Relaxed surfaces of LuTaP2 (P63/mmc)

Miller indices refer to the conventional cell with roughly a = 3.6 Å, c = 13.0 Å. A slab's termination, or an adsorbate's site, needn't be the most stable one. Unless it was free, the lattice is the bulk crystal's, which may come from another functional.

A (10-11) slab (16 Lu, 32 P and 16 Ta atoms), relaxed in r2SCAN with the first 26 atoms held:
64
Lattice="3.5977 0 0 0 27.01 0 0 0 27.3665" pbc="T T F"
P 0 7.649 11.568
P 1.799 21.154 11.568
P 0 0.777 12.074
P 1.799 14.282 12.074
Lu 1.799 5.674 12.167
Lu 0 19.179 12.167
P 0 10.572 12.261
P 1.799 24.077 12.261
P 0 3.699 12.766
P 1.799 17.204 12.766
Ta 1.799 8.871 12.925
Ta 0 22.376 12.925
Lu 1.799 12.067 13.683
Lu 0 25.572 13.683
Ta 0 1.759 14.441
Ta 1.799 15.264 14.441
P 1.799 6.931 14.6
P 0 20.436 14.6
P 1.799 0.058 15.105
P 0 13.563 15.105
Lu 0 4.956 15.199
Lu 1.799 18.461 15.199
P 1.799 9.853 15.293
P 0 23.358 15.293
P 1.799 2.98 15.798
P 0 16.485 15.798
Lu 0 26.43 7.4
P 1.799 1.019 8.259
P 0 21.869 8.577
P 1.799 8.093 8.698
P 0 14.855 8.909
Ta 1.799 16.523 8.965
Lu 1.799 20.021 9.045
Lu 0 6.265 9.103
P 1.799 11.146 9.306
P 0 24.747 9.342
Ta 0 2.282 9.519
P 1.799 4.143 9.694
P 0 18.084 9.695
Ta 0 9.501 9.94
Ta 1.799 23.045 9.951
Lu 0 12.719 10.462
Lu 1.799 26.367 10.527
Ta 0 15.984 11.332
Ta 1.799 2.472 11.663
Ta 0 8.158 15.703
Ta 1.799 21.655 16.034
Lu 0 11.273 16.84
Lu 1.799 24.921 16.904
Ta 1.799 1.128 17.426
Ta 0 14.595 17.415
P 0 6.487 17.673
P 1.799 19.556 17.672
Ta 1.799 8.348 17.848
P 1.799 12.893 18.024
P 0 26.494 18.06
Lu 1.799 4.365 18.263
Lu 0 17.618 18.321
Ta 0 21.116 18.401
P 1.799 22.785 18.458
P 0 2.537 18.669
P 1.799 15.771 18.789
P 0 9.611 19.107
Lu 1.799 11.21 19.966

A (10-13) slab (20 Lu, 40 P and 20 Ta atoms), relaxed in r2SCAN:
80
Lattice="7.1953 0 0 1.7988 16.1259 0 0 0 27.9345" pbc="T T F"
Lu 7.196 0.028 7.772
P 1.799 13.454 8.18
P 5.397 12.984 8.348
Ta 3.403 11.552 8.613
Ta 7.391 11.551 8.613
P 3.605 5.016 8.735
P 7.188 5.024 8.722
Lu 1.799 7.02 8.829
Lu 5.396 7.04 8.84
P 3.59 9.125 8.968
P 7.202 9.122 8.972
P 1.822 0.925 9.363
P 5.372 0.921 9.359
Ta 3.602 2.714 9.733
Ta 7.191 2.692 9.712
Lu 3.643 14.329 10.039
Lu 7.151 14.327 10.039
Ta 1.799 9.819 10.778
Ta 5.396 9.81 10.751
P 3.592 11.629 10.976
P 7.201 11.629 10.976
P 1.803 3.309 11.319
P 5.392 3.312 11.321
Lu 3.599 5.377 11.412
Lu 7.194 5.375 11.41
P 1.797 7.403 11.574
P 5.398 7.417 11.578
Ta 1.79 0.884 12.013
Ta 5.405 0.886 12.008
P 1.798 15.165 11.977
P 5.397 15.183 12.002
Lu 5.396 12.547 12.746
Lu 1.799 12.559 12.738
Ta 3.594 8.024 13.326
Ta 7.199 8.027 13.321
P 1.801 9.842 13.341
P 5.394 9.837 13.328
P 3.598 1.475 13.759
P 7.195 1.476 13.762
Lu 1.799 3.548 13.967
Lu 5.396 3.548 13.967
P 3.598 5.62 14.173
P 7.194 5.622 14.176
P 3.595 13.38 14.594
P 7.198 13.385 14.607
Ta 1.803 15.198 14.608
Ta 5.392 15.195 14.613
Lu 3.597 10.663 15.196
Lu 7.196 10.675 15.188
Ta 1.807 6.213 15.922
Ta 5.388 6.21 15.926
P 7.195 8.039 15.932
P 3.598 8.057 15.957
P 3.6 15.82 16.361
P 7.193 15.805 16.357
Lu 3.599 1.721 16.525
Lu 7.194 1.719 16.523
P 1.795 3.787 16.616
P 5.401 3.785 16.613
P 1.804 11.593 16.958
P 5.391 11.593 16.958
Ta 3.597 13.403 17.156
Ta 7.196 13.412 17.184
Lu 1.754 8.893 17.896
Lu 5.441 8.895 17.896
Ta 3.602 4.404 18.223
Ta 7.191 4.382 18.201
P 1.776 6.171 18.572
P 5.421 6.175 18.575
P 1.806 14.098 18.967
P 5.389 14.1 18.963
Lu 1.799 0.076 19.106
Lu 5.397 0.056 19.095
P 3.605 2.072 19.213
P 7.188 2.08 19.2
Ta 1.994 11.67 19.322
Ta 5.2 11.671 19.321
P 7.195 10.239 19.586
P 3.598 9.768 19.755
Lu 3.597 7.068 20.162

A (20-21) slab (14 Lu, 28 P and 14 Ta atoms), relaxed in r2SCAN with the first 21 atoms held:
56
Lattice="3.5977 0 0 1.7988 26.4654 0 0 0 26.1647" pbc="T T F"
Ta 3.598 2.529 11.149
P 1.799 10.667 11.068
Lu 3.598 5.791 11.535
Ta 3.598 9.053 11.922
P 1.799 0.915 12.003
Lu 3.598 12.316 12.309
P 1.799 20.734 12.261
P 1.799 3.898 12.357
P 1.799 23.716 12.615
Ta 3.598 15.578 12.696
Lu 3.598 18.84 13.082
Ta 3.598 22.103 13.469
P 1.799 13.965 13.55
P 3.598 7.318 13.808
P 1.799 16.947 13.904
Lu 3.598 25.365 13.856
Ta 1.799 2.162 14.243
P 3.598 10.3 14.162
Lu 1.799 5.424 14.629
Ta 1.799 8.687 15.016
P 3.598 0.548 15.097
Lu 3.598 25.459 7.465
P 3.598 7.825 7.801
P 3.598 10.839 7.986
P 3.598 0.687 8.102
Lu 1.799 6.039 8.384
Ta 1.799 9.285 8.898
Lu 1.799 12.463 8.999
Ta 1.799 2.207 9.058
P 3.598 4.058 9.097
P 3.598 21.095 9.222
P 3.598 24.048 9.617
Lu 1.799 19.301 9.896
P 3.598 14.063 10.117
Ta 1.799 22.43 10.438
Ta 1.799 15.709 10.62
Lu 1.799 25.791 10.615
P 1.799 7.61 10.731
P 3.598 17.458 10.656
P 3.598 3.559 15.453
Lu 1.799 11.976 15.535
P 3.598 20.163 15.519
Ta 1.799 21.882 15.547
Ta 1.799 15.222 15.723
P 3.598 23.552 15.952
Lu 1.799 18.341 16.299
P 3.598 13.648 16.47
P 1.799 6.798 16.943
P 3.598 16.577 16.966
Lu 1.799 25.135 17.121
Ta 3.598 1.834 17.286
P 1.799 10.081 17.346
Ta 3.598 8.43 17.475
Lu 3.598 4.952 17.839
P 1.799 0.251 18.155
P 1.799 3.188 18.494

A (10-14) slab (10 Lu, 20 P and 10 Ta atoms), relaxed in r2SCAN:
40
Lattice="3.5977 0 0 0 18.1106 0 0 0 25.2302" pbc="T T F"
P 1.799 2.658 7.662
P 0 16.614 7.708
Lu 0 4.628 8.008
Lu 0 13.951 8.016
Ta 1.799 0.174 8.323
P 0 10.949 8.303
P 1.799 6.714 8.427
Ta 1.799 9.201 8.418
P 0 0.617 9.983
P 1.799 14.391 10.028
Lu 1.799 2.656 10.342
Ta 0 7.143 10.279
Lu 1.799 11.68 10.299
Ta 0 16.223 10.309
P 0 4.659 10.785
P 1.799 8.907 10.756
P 1.799 16.555 12.132
P 0 12.254 12.331
Lu 0 0.479 12.615
Ta 1.799 5.021 12.605
Lu 0 9.535 12.615
Ta 1.799 14.048 12.626
P 0 6.816 12.899
P 1.799 2.514 13.098
P 0 14.41 14.445
P 1.799 10.162 14.474
Ta 0 2.846 14.921
Lu 1.799 7.389 14.931
Lu 1.799 16.413 14.888
Ta 0 11.926 14.951
P 0 0.342 15.248
P 1.799 4.678 15.202
Ta 1.799 9.868 16.812
P 1.799 12.356 16.804
Ta 1.799 0.784 16.907
P 0 8.12 16.927
Lu 0 5.118 17.215
Lu 0 14.441 17.223
P 0 2.455 17.523
P 1.799 16.411 17.568

A (10-12) slab (8 Lu, 16 P and 8 Ta atoms), relaxed in r2SCAN with the first 14 atoms held:
32
Lattice="3.5977 0 0 0 14.5433 0 0 0 25.5623" pbc="T T F"
Lu 0 3.267 10.609
Lu 1.799 10.538 10.609
P 1.799 1.21 10.784
P 1.799 8.037 11.722
Ta 0 6.235 12.017
Ta 1.799 13.507 12.017
P 0 11.705 12.312
P 0 3.988 13.25
Lu 1.799 1.932 13.425
Lu 0 9.203 13.425
P 0 14.419 13.599
P 0 6.702 14.537
Ta 1.799 4.9 14.832
Ta 0 12.172 14.832
Lu 0 11.828 7.736
Lu 1.799 4.496 7.773
P 0 6.476 7.767
P 0 2.42 8.003
P 0 9.432 8.884
Ta 1.799 7.501 9.224
Ta 0 0.347 9.32
P 1.799 13.042 9.397
P 1.799 5.303 10.435
P 1.799 10.366 14.983
P 1.799 2.524 16.035
Lu 0 0.525 16.267
Lu 1.799 7.88 16.383
P 1.799 13.126 16.491
Ta 0 3.84 17.1
Ta 1.799 10.837 17.299
P 1.799 5.492 17.449
P 0 9.341 17.916

A (20-23) slab (16 Lu, 32 P and 16 Ta atoms), relaxed in r2SCAN with the first 25 atoms held:
64
Lattice="3.5977 0 0 1.7988 27.894 0 0 0 27.716" pbc="T T F"
Lu 1.799 5.146 11.656
P 3.598 3.118 12.037
Ta 3.598 15.476 12.023
P 3.598 10.005 12.282
Lu 1.799 25.806 12.39
P 1.799 13.713 12.499
P 1.799 20.6 12.743
Ta 1.799 8.242 12.757
Lu 3.598 18.571 13.124
Ta 3.598 1.007 13.491
P 1.799 16.543 13.505
P 1.799 23.43 13.75
Lu 1.799 11.337 13.858
P 3.598 27.138 13.966
P 1.799 6.131 14.211
Ta 3.598 21.667 14.225
Lu 3.598 4.102 14.592
P 1.799 2.074 14.973
Ta 1.799 14.432 14.959
P 1.799 8.961 15.217
Lu 3.598 24.762 15.326
P 3.598 12.669 15.434
Ta 3.598 7.198 15.693
P 3.598 19.556 15.679
Lu 1.799 17.527 16.06
Lu 1.799 12.883 7.675
P 1.799 1.054 7.96
Ta 3.598 2.745 8.251
P 1.799 8.182 8.388
Lu 3.598 6.287 8.647
P 3.598 14.391 8.682
P 1.799 4.283 9.04
P 1.799 10.988 9.421
Lu 3.598 26.826 9.505
Ta 3.598 9.218 9.874
Ta 1.799 15.685 9.926
P 3.598 21.521 9.934
Lu 1.799 19.611 10.14
P 3.598 17.489 10.388
Ta 1.799 2.037 10.451
Lu 3.598 12.455 10.796
P 3.598 24.496 10.809
P 3.598 0.249 10.999
P 3.598 7.139 11.262
Ta 1.799 22.66 11.327
P 3.598 15.534 16.45
Ta 3.598 27.863 16.385
P 3.598 22.448 16.712
P 1.799 26.033 16.907
Lu 3.598 10.309 16.953
P 3.598 4.901 17.157
Ta 1.799 20.664 17.217
Lu 1.799 2.894 17.594
P 3.598 0.997 17.836
Ta 3.598 13.433 17.83
Ta 1.799 6.377 18.023
Lu 1.799 23.716 18.229
P 3.598 8.025 18.261
P 1.799 11.731 18.252
P 1.799 18.357 18.718
Lu 3.598 16.367 19.084
P 1.799 14.497 19.341
Ta 3.598 20.019 19.273
P 1.799 21.639 19.824

A (11-28) slab (18 Lu, 36 P and 18 Ta atoms), relaxed in r2SCAN:
72
Lattice="6.2313 0 0 0 19.4876 0 0 0 25.1519" pbc="T T F"
P 0.856 6.448 7.564
P 5.376 16.192 7.564
P 1.031 1.758 7.693
Lu 0.08 9.051 7.733
P 5.201 11.501 7.693
Lu 6.151 18.795 7.733
Ta 0.138 4.07 8.051
Ta 6.094 13.813 8.051
P 4.14 4.799 8.758
P 2.091 14.543 8.758
Lu 3.036 7.437 8.884
Lu 3.195 17.181 8.884
P 4.111 0.312 8.98
P 2.121 10.056 8.98
Ta 3.002 2.564 9.124
Ta 3.23 12.308 9.124
Ta 6.223 1.396 10.098
Lu 6.167 6.247 10.13
Ta 0.008 11.14 10.098
Lu 0.064 15.991 10.13
P 1.069 3.719 10.186
P 5.158 8.79 10.179
P 5.162 13.463 10.186
P 1.074 18.533 10.179
Ta 3.139 0.012 11.334
P 4.162 2.331 11.319
Ta 3.092 9.756 11.334
P 2.069 12.074 11.319
Lu 3.162 4.891 11.352
P 2.087 7.422 11.437
Lu 3.069 14.635 11.352
P 4.145 17.166 11.437
P 1.036 1 12.447
P 5.195 10.744 12.447
Lu 0 3.548 12.576
Ta 6.229 8.419 12.576
Lu 0 13.291 12.576
Ta 0.002 18.163 12.576
P 5.195 6.095 12.705
P 1.036 15.838 12.705
P 2.087 9.417 13.715
P 4.145 19.161 13.715
Lu 3.069 2.204 13.8
P 2.069 4.764 13.833
Ta 3.092 7.083 13.818
Lu 3.162 11.948 13.8
P 4.162 14.508 13.833
Ta 3.139 16.827 13.818
Lu 0.064 0.848 15.022
P 5.162 3.376 14.965
P 5.158 8.049 14.973
Lu 6.167 10.592 15.022
P 1.069 13.12 14.965
P 1.074 17.793 14.973
Ta 0.008 5.699 15.054
Ta 6.223 15.443 15.054
Ta 3.23 4.531 16.028
Ta 3.002 14.275 16.028
P 2.121 6.783 16.171
P 4.111 16.526 16.171
Lu 3.036 9.402 16.268
Lu 3.195 19.146 16.268
P 2.091 2.296 16.393
P 4.14 12.04 16.393
Ta 6.094 3.025 17.101
Ta 0.138 12.769 17.101
Lu 0.08 7.788 17.419
Lu 6.151 17.532 17.419
P 5.201 5.337 17.458
P 1.031 15.081 17.458
P 5.376 0.647 17.588
P 0.856 10.39 17.588

A (11-22) slab (28 Lu, 56 P and 28 Ta atoms), relaxed in r2SCAN:
112
Lattice="12.4627 0 0 0 13.6243 0 0 0 27.3849" pbc="T T F"
P 2.047 3.966 7.967
P 7.322 10.77 7.956
P 10.992 0.835 8.107
P 8.384 4.208 8.087
P 10.815 7.651 8.11
P 0.951 11.034 8.083
Lu 0.231 5.927 8.396
Lu 6.406 6.146 8.418
Lu 9.125 12.732 8.421
Lu 2.942 12.961 8.389
P 5.039 1.063 8.84
Ta 0.395 2.266 8.782
P 4.313 7.871 8.849
Ta 8.964 9.083 8.804
Ta 9.558 2.616 9.408
Ta 12.249 9.443 9.412
Ta 3.262 2.645 9.624
Ta 6.099 9.455 9.603
P 4.082 10.982 9.713
P 5.268 4.192 9.776
P 11.535 3.984 9.899
Lu 9.539 5.903 9.909
P 10.275 10.809 9.941
Lu 12.267 12.723 9.922
Lu 6.144 12.63 10.045
Lu 3.207 5.822 10.062
P 1.903 0.732 10.426
P 1.055 7.52 10.535
P 7.445 7.546 10.455
P 8.29 0.704 10.565
Ta 6.207 2.154 11.022
Ta 3.116 8.965 11.006
Ta 0.155 2.244 11.44
P 8.323 3.585 11.435
Ta 9.216 9.047 11.46
P 0.983 10.418 11.45
P 2.175 3.778 11.604
P 7.206 10.576 11.572
Lu 3.052 12.164 11.831
Lu 6.296 5.385 11.903
Lu 0.025 5.404 11.965
Lu 9.316 12.233 12.039
P 5.188 0.277 12.377
P 11.422 0.253 12.419
P 10.369 7.03 12.416
P 4.183 7.123 12.383
Ta 9.36 1.722 12.829
Ta 3.109 1.768 12.759
Ta 12.423 8.535 12.808
Ta 6.285 8.58 12.779
P 5.223 3.174 13.2
P 4.15 9.978 13.157
P 11.351 3.232 13.349
P 10.427 10.05 13.405
Lu 9.263 4.869 13.638
Lu 3.2 4.955 13.747
Lu 0 11.724 13.692
Lu 6.231 11.724 13.692
P 1.111 6.592 14.036
P 2.035 13.398 13.98
P 7.239 6.65 14.185
P 8.313 13.471 14.228
Ta 6.178 1.244 14.606
Ta 0.04 1.289 14.577
Ta 3.103 8.102 14.555
Ta 9.354 8.056 14.626
P 8.279 2.701 15.002
P 2.094 2.794 14.969
P 7.274 9.547 15.008
P 1.041 9.572 14.966
Lu 3.147 11.215 15.345
Lu 12.438 4.42 15.42
Lu 6.166 4.439 15.482
Lu 9.41 11.284 15.554
P 10.288 6.046 15.781
P 5.256 12.873 15.813
Ta 3.246 0.777 15.925
P 4.139 6.239 15.95
Ta 12.308 7.58 15.945
P 11.479 13.031 15.935
Ta 9.346 0.859 16.379
Ta 6.256 7.67 16.363
P 4.173 9.12 16.82
P 5.017 2.278 16.93
P 11.407 2.304 16.85
P 10.56 9.092 16.959
Lu 9.256 4.002 17.323
Lu 6.319 10.818 17.34
P 2.188 12.639 17.444
Lu 2.923 3.921 17.476
P 0.928 5.84 17.486
Lu 0.196 10.725 17.463
P 7.195 5.632 17.609
P 8.381 12.467 17.672
Ta 6.364 0.369 17.782
Ta 9.201 7.179 17.761
Ta 0.213 0.382 17.973
Ta 2.905 7.208 17.976
P 8.15 1.953 18.535
P 7.424 8.761 18.545
Ta 3.499 0.742 18.581
Ta 12.068 7.558 18.603
Lu 6.057 3.678 18.967
Lu 12.232 3.897 18.989
Lu 9.521 10.487 18.996
Lu 3.337 10.716 18.964
P 1.648 2.173 19.275
P 4.079 5.616 19.298
P 1.471 8.99 19.278
P 11.512 12.414 19.302
P 10.416 5.859 19.418
P 5.14 12.679 19.428
